Relaxed structures from a DFT study of interstitial H in amorphous In-Ga-Zn oxide (In:Ga:Zn = 1:4:1)

They can include metastable forms and reference structures, such as a clean host or a free molecule. Learned potentials proposed many of the starting structures, and made any amorphous part.

A periodic cell (Ga48HIn12O102Zn12, charge +1), relaxed in HSE06:
175
Lattice="12.8856 0 0 0 12.8856 0 0 0 12.8856" pbc="T T T"
O 9.654 4.338 0.113
In 11.855 8.227 0.138
In 1.753 3.335 0.152
O 7.358 3.311 0.241
O 12.167 3.105 0.26
O 3.89 4.026 0.34
Ga 1.917 7.833 0.26
O 4.591 12.109 0.312
Ga 6.338 0.115 0.456
Ga 9.03 2.514 0.59
O 5.788 8.413 0.617
O 8.403 0.725 0.802
Ga 1.846 10.794 0.908
O 5.4 1.623 1.002
O 3.665 6.657 0.971
O 2.864 9.232 1.022
Ga 11.481 11.719 0.99
O 12.375 0.435 1.243
O 8.179 8.974 1.232
Ga 10.229 5.691 1.303
O 12.871 10.501 1.285
Ga 7.323 7.28 1.513
O 0.616 7.506 1.492
Zn 6.383 10.039 1.577
O 1.533 4.587 1.823
Ga 4.365 8.153 1.837
O 6.908 11.802 1.781
In 3.797 0.635 1.895
O 2.142 1.984 1.984
Zn 3.539 5.035 2.026
O 11.031 8.368 2.044
O 10.001 11.358 2.028
O 2.158 12.215 1.997
Ga 11.698 3.192 2.102
O 10.053 2.397 2.156
Ga 8.56 12.488 2.245
O 8.802 6.233 2.332
O 11.524 4.996 2.406
Ga 0.844 0.659 2.503
Zn 9.577 9.498 2.549
O 5.949 6.859 2.687
Zn 0.364 5.982 2.791
O 5 9.524 2.862
In 12.733 9.154 2.963
O 0.01 2.389 3.304
Ga 1.671 3.405 3.299
O 3.503 3.999 3.709
O 6.23 3.812 3.765
O 8.439 0.268 3.933
O 4.255 1.17 3.869
O 3.001 6.981 3.926
Zn 9.738 1.779 3.979
Ga 9.246 6.77 4.031
O 8.865 8.517 4.045
O 1.542 9.843 4.042
H 11.58 11.483 4.071
O 0.189 7.512 4.231
O 0.771 0.099 4.31
O 11.571 10.55 4.326
O 1.123 4.825 4.449
Ga 4.961 2.751 4.497
Ga 6.047 6.715 4.476
In 4.836 10.068 4.777
O 9.282 3.469 4.863
Ga 7.578 3.998 4.872
Ga 3.009 5.398 4.928
Ga 2.02 8.22 4.857
Ga 1.71 11.505 4.931
O 3.533 11.677 4.887
O 11.047 0.812 4.989
O 7.749 5.976 5.049
O 10.614 6.158 5.036
Ga 12.752 1.566 5.334
Ga 4.753 0.128 5.412
O 6.191 8.376 5.396
O 6.105 11.613 5.403
Ga 7.809 12.248 5.403
O 6.102 1.441 5.639
O 4.826 5.905 5.637
Ga 12.092 7.227 5.732
Zn 8.03 9.025 5.708
O 8.887 10.746 5.734
O 11.886 3.345 5.841
O 1.492 2.532 5.884
Ga 10.466 4.471 5.923
O 3.574 8.91 5.96
Ga 10.715 10.438 5.972
O 4.239 3.325 6.228
Ga 0.6 4.266 6.264
O 11.217 8.704 6.491
O 1.213 8.002 6.607
O 7.068 3.9 6.666
O 2.316 5.175 6.695
O 1.246 11.176 6.693
In 10.476 0.546 6.936
O 12.459 5.841 6.853
O 8.363 0.302 6.976
O 3.744 0.663 7.018
Ga 2.91 2.312 7.022
Ga 5.362 4.615 7.002
Ga 8.084 6.035 7.022
In 5.105 7.834 7.133
Zn 7.004 2.006 7.211
O 8.625 7.809 7.155
O 12.561 1.003 7.273
O 11.119 11.522 7.358
O 9.531 5.018 7.462
In 2.311 9.652 7.539
O 6.359 6.214 7.715
Ga 1.907 6.649 7.674
Ga 10.272 8.166 7.977
O 4.005 10.883 8.013
Zn 0.077 11.967 8.088
O 0.154 3.867 8.253
O 3.48 7.4 8.307
O 10.28 2.13 8.353
Ga 12.121 2.346 8.501
O 6.277 9.121 8.465
Ga 3.353 12.525 8.483
Ga 12.165 5.47 8.732
O 5.204 4.219 8.809
Ga 8.068 12.699 8.761
O 2.732 2.402 8.961
O 11.024 6.924 9.042
O 9.515 9.48 9.027
O 6.383 12.119 9.012
Ga 5.409 10.587 9.147
O 7.399 1.601 9.176
O 0.931 6.307 9.203
O 1.679 12.675 9.16
Ga 7.861 8.69 9.347
O 2.104 9.388 9.56
Zn 9.576 5.772 9.715
O 8.03 6.926 9.75
O 12.51 10.858 9.832
Ga 4.046 3.336 9.89
In 6.315 5.71 9.867
O 9.346 12.314 9.943
In 9.186 2.747 9.953
Ga 1.558 1.342 10.123
O 12.584 1.578 10.114
O 11.074 4.496 10.207
Zn 3.417 8.124 10.155
O 4.179 12.844 10.193
Ga 5.925 0.772 10.297
O 8.163 4.456 10.446
In 10.579 10.695 10.418
Ga 1.694 5.647 10.686
O 3.279 4.732 10.762
O 5.011 7.136 10.814
Ga 1.002 10.145 10.773
O 4.676 10.143 10.803
O 5.147 2.359 11.009
O 7.543 9.319 11.1
O 6.956 0.068 11.625
O 2.554 6.993 11.624
Zn 5.766 8.742 11.643
Ga 3.846 11.627 11.608
Zn 8.984 0.085 11.804
O 9.85 1.916 11.757
O 0.646 4.703 11.766
O 1.603 1.608 11.92
O 5.924 4.99 11.915
O 10.313 9.199 11.949
Ga 11.665 4.61 11.989
O 0.634 8.815 11.997
O 2.06 11.222 11.961
In 12.029 1.241 12.109
Ga 4.218 5.847 12.128
O 10.95 12.174 12.152
Ga 7.893 4.884 12.28
Ga 8.651 8.547 12.332
Ga 5.505 3.126 12.749
O 11.189 6.293 12.706
O 8.054 6.731 12.726

A periodic cell (Ga48HIn12O102Zn12, charge +1), relaxed in r2SCAN:
175
Lattice="12.8856 0 0 0 12.8856 0 0 0 12.8856" pbc="T T T"
In 1.771 3.344 0.113
O 9.64 4.333 0.109
In 11.843 8.243 0.138
O 12.178 3.088 0.226
Ga 1.902 7.835 0.231
O 7.324 3.333 0.253
O 3.9 4.087 0.344
O 4.573 12.093 0.323
Ga 6.314 0.121 0.476
Ga 8.976 2.522 0.61
O 5.777 8.401 0.589
O 8.351 0.727 0.813
O 3.615 6.696 0.935
Ga 1.813 10.798 0.89
O 5.371 1.637 1.012
O 2.845 9.251 0.985
Ga 11.445 11.706 0.996
O 12.357 0.428 1.205
O 8.162 8.983 1.223
Ga 10.199 5.719 1.286
O 12.831 10.484 1.264
Ga 7.299 7.281 1.5
O 0.598 7.514 1.474
Zn 6.38 10.042 1.542
O 1.497 4.601 1.798
Ga 4.336 8.171 1.804
O 6.867 11.807 1.817
In 3.773 0.611 1.889
O 2.136 1.991 1.999
Zn 3.482 5.104 2.001
O 10.981 8.344 2.05
O 9.969 11.355 2.038
O 2.112 12.212 1.994
O 10.048 2.373 2.138
Ga 11.674 3.205 2.068
O 8.77 6.234 2.332
Ga 8.527 12.492 2.274
O 11.501 5.007 2.384
Ga 0.811 0.673 2.49
Zn 9.54 9.507 2.566
O 5.913 6.834 2.66
Zn 0.329 5.998 2.763
O 4.983 9.533 2.811
In 12.679 9.166 2.971
O 12.857 2.393 3.275
Ga 1.618 3.415 3.273
O 6.264 3.753 3.727
O 3.475 4.033 3.66
O 8.447 0.312 3.936
O 4.321 1.166 3.879
O 2.98 6.985 3.869
Zn 9.775 1.766 3.983
Ga 9.226 6.786 4.032
O 1.515 9.847 4.018
H 11.508 11.5 4.05
O 8.819 8.532 4.051
O 0.172 7.499 4.208
O 0.771 0.116 4.301
Ga 4.841 2.847 4.338
O 11.533 10.566 4.318
O 1.11 4.836 4.441
Ga 6.045 6.69 4.452
In 4.796 10.027 4.737
O 9.312 3.466 4.843
Ga 1.989 8.217 4.821
O 3.518 11.68 4.808
Ga 7.592 3.947 4.868
Ga 2.978 5.43 4.906
Ga 1.7 11.511 4.907
O 11.074 0.791 4.998
O 7.737 5.942 5.035
O 10.603 6.173 5.029
Ga 12.763 1.56 5.345
Ga 4.779 0.074 5.406
O 6.175 8.344 5.373
O 6.082 11.488 5.391
Ga 7.664 12.439 5.445
O 4.806 5.857 5.596
O 6.343 1.107 5.722
Ga 12.092 7.239 5.737
Zn 7.966 9.133 5.687
O 8.827 10.839 5.725
O 1.516 2.532 5.839
O 11.895 3.329 5.831
Ga 10.483 4.48 5.916
O 3.532 8.871 5.924
Ga 10.637 10.471 5.959
O 4.323 3.214 6.158
Ga 0.603 4.248 6.269
O 11.203 8.729 6.461
O 7.06 3.824 6.648
O 1.17 7.97 6.581
O 2.337 5.147 6.689
O 1.264 11.191 6.681
O 12.429 5.812 6.834
O 8.449 0.32 7.047
In 10.519 0.545 6.967
O 3.754 0.625 6.975
Ga 2.934 2.282 6.98
Ga 5.366 4.573 6.965
Ga 8.095 6.069 6.996
In 5.098 7.825 7.118
O 8.6 7.848 7.114
O 12.613 1.005 7.314
Zn 7.027 1.977 7.256
O 11.142 11.5 7.367
O 9.514 5.01 7.452
In 2.293 9.629 7.52
O 6.355 6.184 7.672
Ga 1.902 6.634 7.658
Ga 10.255 8.184 7.941
O 4.007 10.856 7.973
Zn 0.088 11.948 8.087
O 0.178 3.865 8.265
O 3.457 7.418 8.292
O 10.361 2.109 8.426
Ga 3.346 12.497 8.445
O 6.258 9.11 8.454
Ga 12.197 2.322 8.588
Ga 12.146 5.465 8.721
O 5.18 4.191 8.771
Ga 8.081 12.674 8.775
O 2.753 2.383 8.896
O 11.005 6.936 9.015
O 9.496 9.498 8.999
O 6.383 12.112 8.998
Ga 5.398 10.585 9.134
O 7.4 1.594 9.21
O 0.906 6.327 9.18
O 1.684 12.653 9.163
Ga 7.848 8.699 9.329
O 2.088 9.403 9.549
Zn 9.564 5.788 9.705
O 8.017 6.932 9.721
In 6.296 5.699 9.83
O 12.5 10.898 9.835
In 9.163 2.762 9.932
Ga 4.027 3.311 9.884
O 9.346 12.323 9.978
Zn 3.413 8.159 10.146
Ga 1.67 1.306 10.167
O 12.696 1.617 10.244
O 11.063 4.503 10.193
O 4.174 12.843 10.161
Ga 5.915 0.772 10.292
O 8.15 4.473 10.431
In 10.563 10.685 10.408
O 3.28 4.742 10.728
Ga 1.689 5.654 10.651
O 5.004 7.157 10.777
O 4.647 10.15 10.793
Ga 0.993 10.171 10.764
O 5.174 2.375 10.997
O 7.533 9.34 11.084
O 6.907 0.024 11.633
O 2.545 7.009 11.583
Zn 5.755 8.755 11.62
Ga 3.828 11.652 11.601
Zn 8.903 0.053 11.82
O 9.774 1.907 11.761
O 0.639 4.731 11.753
O 2.119 1.697 11.854
O 5.919 5.01 11.886
O 10.3 9.199 11.939
O 2.031 11.265 11.95
Ga 11.662 4.624 11.977
O 0.622 8.827 11.975
In 11.827 1.23 12.109
Ga 4.211 5.863 12.097
O 10.867 12.149 12.17
Ga 7.874 4.895 12.267
Ga 8.636 8.554 12.32
Ga 5.475 3.135 12.746
O 11.166 6.304 12.682
O 8.056 6.737 12.716

A periodic cell (Ga48HIn12O102Zn12, charge +1), relaxed in HSE06:
175
Lattice="12.8856 0 0 0 12.8856 0 0 0 12.8856" pbc="T T T"
In 1.793 3.349 0.109
O 9.615 4.327 0.116
In 11.84 8.224 0.138
O 12.163 3.089 0.208
O 7.312 3.331 0.244
Ga 1.896 7.846 0.226
O 3.915 4.093 0.334
O 4.563 12.1 0.323
Ga 6.304 0.115 0.481
Ga 8.962 2.523 0.616
O 5.787 8.412 0.586
O 8.346 0.731 0.821
O 3.631 6.701 0.925
Ga 1.817 10.813 0.889
O 5.362 1.63 1.002
O 2.838 9.256 0.985
Ga 11.455 11.716 1.003
O 12.367 0.438 1.198
O 8.167 8.973 1.225
Ga 10.196 5.685 1.285
O 12.848 10.508 1.281
Ga 7.31 7.275 1.505
O 0.601 7.516 1.47
Zn 6.393 10.034 1.568
O 1.509 4.599 1.784
Ga 4.339 8.19 1.771
O 6.879 11.803 1.805
In 3.773 0.623 1.892
O 2.141 1.995 1.999
Zn 3.489 5.107 1.99
O 11.009 8.381 2.039
O 9.974 11.369 2.037
O 2.121 12.229 1.987
O 10.047 2.374 2.134
Ga 11.676 3.193 2.052
O 8.792 6.245 2.332
Ga 8.527 12.497 2.276
O 11.508 4.992 2.374
Ga 0.815 0.68 2.492
Zn 9.551 9.507 2.559
O 5.934 6.831 2.662
Zn 0.328 6 2.762
O 4.985 9.514 2.82
In 12.695 9.174 2.966
O 12.862 2.396 3.259
Ga 1.612 3.424 3.257
O 6.265 3.729 3.733
O 3.467 4.038 3.656
O 8.454 0.299 3.942
O 4.338 1.167 3.876
O 2.965 6.988 3.895
Zn 9.766 1.77 3.984
Ga 9.22 6.785 4.037
O 8.822 8.528 4.046
O 1.508 9.854 4.034
H 11.493 11.486 4.04
O 0.164 7.514 4.212
O 0.769 0.125 4.305
Ga 4.823 2.856 4.333
O 11.527 10.561 4.317
O 1.109 4.828 4.433
Ga 6.038 6.696 4.452
In 4.783 10.029 4.73
O 9.294 3.471 4.84
Ga 1.984 8.226 4.834
O 3.515 11.683 4.81
Ga 7.579 3.955 4.877
Ga 2.97 5.43 4.905
Ga 1.699 11.521 4.917
O 11.069 0.819 5.021
O 7.731 5.944 5.037
O 10.599 6.172 5.029
Ga 4.782 0.069 5.404
Ga 12.76 1.568 5.362
O 6.163 8.341 5.377
O 6.08 11.476 5.361
Ga 7.662 12.429 5.45
O 4.808 5.844 5.583
O 6.353 1.066 5.745
Ga 12.08 7.24 5.73
Zn 7.961 9.131 5.675
O 8.828 10.835 5.73
O 11.889 3.349 5.825
O 1.502 2.534 5.863
Ga 10.465 4.478 5.905
O 3.539 8.886 5.932
Ga 10.636 10.471 5.958
O 4.317 3.211 6.156
Ga 0.596 4.255 6.267
O 11.196 8.726 6.46
O 7.044 3.81 6.647
O 1.184 7.991 6.588
O 2.328 5.157 6.679
O 1.276 11.196 6.69
O 12.456 5.835 6.835
In 10.518 0.548 6.977
O 3.75 0.624 6.975
Ga 2.932 2.28 6.981
Ga 5.362 4.573 6.959
Ga 8.087 6.089 6.996
O 8.46 0.3 7.065
In 5.098 7.831 7.119
O 8.598 7.858 7.115
O 12.593 1.018 7.332
Zn 7.036 1.966 7.257
O 9.497 5.018 7.432
O 11.145 11.509 7.352
In 2.3 9.637 7.521
Ga 1.896 6.64 7.65
O 6.345 6.187 7.658
Ga 10.254 8.185 7.941
O 3.999 10.862 7.994
Zn 0.087 11.952 8.089
O 0.157 3.867 8.255
O 3.458 7.419 8.277
O 10.348 2.099 8.457
O 6.254 9.106 8.461
Ga 3.345 12.506 8.451
Ga 12.179 2.332 8.607
Ga 12.158 5.475 8.72
O 5.174 4.208 8.768
Ga 8.082 12.659 8.787
O 2.762 2.392 8.894
O 11.002 6.928 8.995
O 9.501 9.481 9.014
O 6.389 12.101 9.014
Ga 5.397 10.583 9.139
O 7.4 1.576 9.217
O 0.923 6.315 9.181
O 1.687 12.676 9.164
Ga 7.849 8.682 9.323
O 2.077 9.4 9.543
Zn 9.568 5.762 9.677
O 8.011 6.909 9.686
In 6.292 5.7 9.822
O 12.492 10.893 9.849
In 9.132 2.733 9.947
Ga 4.032 3.319 9.883
O 9.331 12.286 9.998
Zn 3.404 8.147 10.133
Ga 1.668 1.327 10.164
O 11.092 4.522 10.196
O 4.18 12.835 10.164
Ga 5.915 0.761 10.299
O 12.695 1.629 10.261
O 8.162 4.46 10.428
In 10.564 10.67 10.42
O 3.29 4.751 10.727
Ga 1.701 5.655 10.657
O 5.001 7.15 10.771
O 4.652 10.149 10.795
Ga 0.99 10.163 10.764
O 5.181 2.376 10.985
O 7.54 9.305 11.079
O 6.902 0.026 11.644
O 2.542 7.015 11.587
Zn 5.757 8.746 11.613
Ga 3.832 11.646 11.602
Zn 8.9 0.042 11.835
O 2.151 1.739 11.829
O 9.761 1.9 11.765
O 0.663 4.73 11.764
O 5.927 5.011 11.864
O 10.3 9.183 11.942
O 2.038 11.252 11.946
Ga 11.691 4.63 11.967
O 0.609 8.832 11.984
In 11.806 1.233 12.109
Ga 4.221 5.864 12.091
O 10.875 12.153 12.179
Ga 7.87 4.889 12.259
Ga 8.637 8.543 12.326
Ga 5.474 3.126 12.736
O 11.173 6.287 12.697
O 8.055 6.731 12.72

A periodic cell (Ga48HIn12O102Zn12, charge +1), relaxed in r2SCAN:
175
Lattice="12.8856 0 0 0 12.8856 0 0 0 12.8856" pbc="T T T"
In 1.807 3.347 0.146
O 9.685 4.335 0.133
In 11.882 8.24 0.149
O 12.209 3.082 0.26
O 7.369 3.338 0.288
Ga 1.949 7.83 0.277
O 4.609 12.101 0.33
O 3.941 4.081 0.378
Ga 6.349 0.122 0.477
Ga 9.024 2.524 0.625
O 5.804 8.411 0.63
O 8.398 0.73 0.818
Ga 1.852 10.795 0.914
O 5.421 1.636 1.026
O 3.656 6.687 0.99
O 2.885 9.249 1.031
Ga 11.48 11.697 1.002
O 12.387 0.418 1.22
Ga 10.247 5.723 1.311
O 8.198 8.989 1.252
O 12.867 10.479 1.283
Ga 7.34 7.289 1.533
O 0.634 7.506 1.504
Zn 6.402 10.047 1.572
O 1.548 4.596 1.834
O 6.909 11.809 1.817
In 3.799 0.634 1.883
Ga 4.379 8.164 1.867
O 2.149 1.989 1.993
O 2.151 12.209 2.017
Ga 11.72 3.2 2.106
Zn 3.552 5.076 2.06
O 11.024 8.333 2.063
O 10.011 11.35 2.057
O 10.084 2.373 2.166
Ga 8.571 12.489 2.264
O 11.545 5.004 2.408
O 8.809 6.224 2.353
Ga 0.844 0.664 2.508
Zn 9.591 9.499 2.581
O 5.953 6.859 2.698
Zn 0.388 5.979 2.8
O 5.022 9.547 2.868
In 12.738 9.141 2.979
O 0.017 2.381 3.31
Ga 1.69 3.401 3.307
O 3.531 4 3.712
O 6.257 3.843 3.769
O 4.27 1.177 3.868
O 3.029 6.963 3.911
O 8.475 0.28 3.95
Zn 9.796 1.766 4.004
O 1.565 9.834 4.042
Ga 9.278 6.768 4.05
O 8.887 8.517 4.07
H 11.596 11.482 4.093
O 0.216 7.489 4.236
O 0.794 0.095 4.32
O 11.59 10.544 4.344
Ga 4.984 2.762 4.482
O 1.145 4.819 4.469
Ga 6.078 6.697 4.487
In 4.874 10.063 4.799
O 9.327 3.457 4.875
Ga 7.618 3.981 4.873
Ga 3.035 5.389 4.947
Ga 2.047 8.206 4.851
Ga 1.74 11.5 4.93
O 3.563 11.675 4.883
O 11.089 0.779 5.014
O 7.782 5.965 5.061
O 10.65 6.152 5.051
Ga 4.785 0.133 5.403
Ga 12.79 1.552 5.36
O 6.224 8.37 5.407
O 6.138 11.619 5.426
Ga 7.844 12.253 5.417
O 6.143 1.454 5.625
O 4.844 5.912 5.661
Zn 8.056 9.018 5.739
Ga 12.138 7.22 5.76
O 8.909 10.742 5.768
O 1.532 2.519 5.883
O 11.921 3.316 5.853
Ga 10.515 4.466 5.946
O 3.584 8.888 5.954
Ga 10.742 10.434 6
O 4.272 3.329 6.22
Ga 0.631 4.243 6.288
O 11.249 8.697 6.51
O 1.214 7.975 6.607
O 7.108 3.909 6.679
O 2.345 5.159 6.722
O 1.274 11.179 6.699
O 12.459 5.805 6.869
O 8.398 0.33 6.976
In 10.523 0.545 6.978
O 3.786 0.657 7.008
Ga 2.953 2.312 7.029
Ga 5.387 4.609 7.022
Ga 8.117 5.99 7.038
In 5.127 7.825 7.145
Zn 7.014 2.009 7.213
O 8.651 7.774 7.161
O 12.622 0.988 7.328
O 11.153 11.506 7.397
O 9.575 4.982 7.496
In 2.329 9.635 7.545
O 6.391 6.209 7.739
Ga 1.929 6.639 7.694
Ga 10.289 8.147 7.986
O 4.039 10.869 7.994
Zn 0.118 11.957 8.113
O 0.196 3.849 8.291
O 3.489 7.416 8.327
O 10.373 2.092 8.431
O 6.301 9.124 8.473
Ga 3.379 12.512 8.464
Ga 12.215 2.305 8.598
O 5.228 4.204 8.825
Ga 12.174 5.447 8.752
Ga 8.091 12.706 8.752
O 2.779 2.4 8.944
O 9.529 9.486 9.014
O 6.403 12.129 9.001
O 11.049 6.923 9.074
O 7.422 1.616 9.172
O 0.935 6.315 9.215
Ga 5.43 10.593 9.155
O 1.715 12.664 9.18
Ga 7.877 8.707 9.372
O 2.125 9.405 9.576
Zn 9.603 5.81 9.792
O 8.057 6.953 9.804
In 9.198 2.787 9.936
Ga 4.063 3.323 9.921
In 6.33 5.719 9.884
O 12.531 10.893 9.854
O 9.37 12.337 9.942
Ga 1.694 1.315 10.191
O 11.08 4.48 10.227
Zn 3.442 8.154 10.18
O 4.204 12.856 10.18
Ga 5.946 0.787 10.296
O 12.714 1.605 10.255
In 10.586 10.694 10.413
O 8.178 4.481 10.468
Ga 1.721 5.654 10.69
O 3.314 4.746 10.773
O 5.035 7.167 10.827
Ga 1.024 10.168 10.788
O 4.684 10.161 10.813
O 5.215 2.382 11.025
O 7.562 9.365 11.121
O 6.951 0.045 11.632
O 2.58 7.005 11.628
Ga 3.856 11.661 11.614
Zn 5.782 8.773 11.662
Zn 8.941 0.067 11.804
O 9.809 1.913 11.765
O 0.666 4.722 11.78
O 2.117 1.688 11.887
O 5.957 5.019 11.935
Ga 11.689 4.61 12.008
O 0.668 8.827 12.005
O 10.334 9.205 11.955
O 2.065 11.261 11.972
In 11.868 1.232 12.13
Ga 4.242 5.864 12.15
O 10.888 12.151 12.176
Ga 7.912 4.901 12.307
Ga 8.669 8.562 12.346
O 11.201 6.303 12.696
O 8.092 6.746 12.749
Ga 5.52 3.142 12.776

A periodic cell (Ga48HIn12O102Zn12, charge +1), relaxed in HSE06:
175
Lattice="12.8856 0 0 0 12.8856 0 0 0 12.8856" pbc="T T T"
In 1.83 3.352 0.144
O 9.662 4.328 0.137
In 11.878 8.22 0.15
O 12.191 3.08 0.241
O 7.358 3.337 0.281
Ga 1.944 7.84 0.275
O 4.599 12.108 0.33
O 3.957 4.089 0.371
Ga 6.338 0.116 0.479
Ga 9.009 2.525 0.629
O 5.815 8.423 0.629
O 8.393 0.734 0.823
Ga 1.857 10.808 0.912
O 5.411 1.63 1.013
O 3.672 6.692 0.984
O 2.879 9.253 1.033
Ga 11.489 11.706 1.01
O 12.395 0.427 1.212
Ga 10.245 5.686 1.311
O 8.204 8.979 1.254
O 12.884 10.503 1.3
Ga 7.351 7.283 1.536
O 0.638 7.508 1.503
Zn 6.416 10.04 1.598
O 1.562 4.593 1.823
Ga 4.384 8.182 1.839
O 6.92 11.807 1.804
In 3.798 0.646 1.884
O 2.153 1.991 1.988
O 2.158 12.226 2.006
Ga 11.723 3.186 2.091
Zn 3.564 5.076 2.055
O 11.053 8.373 2.054
O 10.013 11.364 2.056
O 10.084 2.373 2.161
Ga 8.57 12.495 2.264
O 11.552 4.987 2.399
O 8.83 6.234 2.352
Ga 0.848 0.669 2.508
Zn 9.601 9.5 2.575
O 5.973 6.86 2.701
Zn 0.389 5.978 2.8
O 5.027 9.53 2.879
In 12.756 9.149 2.976
O 0.024 2.381 3.295
Ga 1.691 3.406 3.294
O 3.527 4 3.713
O 6.26 3.816 3.772
O 4.278 1.171 3.863
O 3.016 6.963 3.938
O 8.477 0.27 3.954
Zn 9.787 1.772 4.003
Ga 9.273 6.767 4.053
O 8.892 8.514 4.066
O 1.56 9.838 4.058
H 11.611 11.481 4.101
O 0.211 7.503 4.24
O 0.788 0.098 4.322
O 11.591 10.546 4.345
Ga 4.983 2.754 4.489
O 1.145 4.81 4.461
Ga 6.073 6.709 4.489
In 4.864 10.067 4.796
O 9.311 3.463 4.872
Ga 7.606 3.99 4.882
Ga 3.031 5.385 4.946
Ga 2.044 8.212 4.865
Ga 1.736 11.506 4.94
O 3.559 11.675 4.886
O 11.084 0.806 5.035
O 10.645 6.152 5.05
O 7.775 5.969 5.062
Ga 4.78 0.129 5.403
Ga 12.786 1.56 5.371
O 6.216 8.373 5.411
O 6.135 11.615 5.41
Ga 7.842 12.248 5.419
O 6.131 1.441 5.633
O 4.849 5.905 5.654
Zn 8.054 9.018 5.729
O 11.916 3.333 5.844
Ga 12.127 7.22 5.752
O 8.911 10.742 5.764
O 1.518 2.52 5.903
Ga 10.5 4.464 5.934
O 3.594 8.902 5.964
Ga 10.74 10.434 5.995
O 4.27 3.326 6.222
Ga 0.624 4.249 6.283
O 11.243 8.697 6.508
O 1.23 7.991 6.615
O 7.094 3.898 6.679
O 2.338 5.165 6.712
O 1.283 11.181 6.71
O 12.481 5.824 6.869
O 8.402 0.312 6.987
In 10.521 0.549 6.985
O 3.775 0.656 7.009
Ga 2.95 2.313 7.03
Ga 5.384 4.611 7.017
Ga 8.112 6.012 7.036
In 5.128 7.829 7.146
Zn 7.017 2 7.209
O 8.652 7.787 7.161
O 12.602 0.999 7.343
O 11.153 11.516 7.38
O 9.559 4.99 7.475
In 2.335 9.64 7.547
O 6.386 6.212 7.728
Ga 1.927 6.641 7.687
Ga 10.29 8.15 7.986
O 4.029 10.874 8.015
Zn 0.116 11.961 8.115
O 0.172 3.848 8.28
O 3.491 7.416 8.315
O 10.359 2.077 8.46
O 6.298 9.12 8.481
Ga 3.375 12.52 8.47
Ga 12.198 2.31 8.617
Ga 12.185 5.454 8.749
O 5.219 4.224 8.823
Ga 8.091 12.693 8.762
O 2.785 2.411 8.941
O 9.534 9.47 9.03
O 6.407 12.12 9.012
O 11.047 6.915 9.055
O 7.421 1.599 9.177
O 0.951 6.299 9.215
Ga 5.428 10.592 9.158
O 1.715 12.686 9.183
Ga 7.878 8.692 9.369
O 2.113 9.398 9.57
Zn 9.606 5.787 9.764
O 8.051 6.931 9.774
In 9.167 2.76 9.948
Ga 4.066 3.332 9.921
In 6.325 5.721 9.876
O 12.522 10.887 9.868
O 9.355 12.302 9.957
Ga 1.693 1.336 10.189
O 11.105 4.496 10.229
Zn 3.433 8.14 10.168
O 4.21 12.849 10.182
Ga 5.944 0.778 10.302
O 12.715 1.617 10.274
In 10.586 10.68 10.425
O 8.188 4.469 10.463
Ga 1.73 5.656 10.698
O 3.322 4.755 10.775
O 5.032 7.162 10.824
Ga 1.02 10.158 10.789
O 4.689 10.162 10.815
O 5.222 2.384 11.011
O 7.569 9.333 11.119
O 6.945 0.045 11.64
O 2.576 7.01 11.633
Ga 3.86 11.656 11.614
Zn 5.783 8.765 11.656
Zn 8.936 0.056 11.815
O 9.794 1.907 11.765
O 0.687 4.721 11.792
O 2.161 1.734 11.861
O 5.963 5.02 11.913
Ga 11.715 4.614 11.999
O 0.655 8.83 12.016
O 10.335 9.188 11.957
O 2.072 11.248 11.968
In 11.842 1.234 12.129
Ga 4.252 5.865 12.146
O 10.893 12.153 12.185
Ga 7.906 4.896 12.298
Ga 8.671 8.551 12.352
O 11.207 6.286 12.713
Ga 5.519 3.135 12.765
O 8.09 6.739 12.752
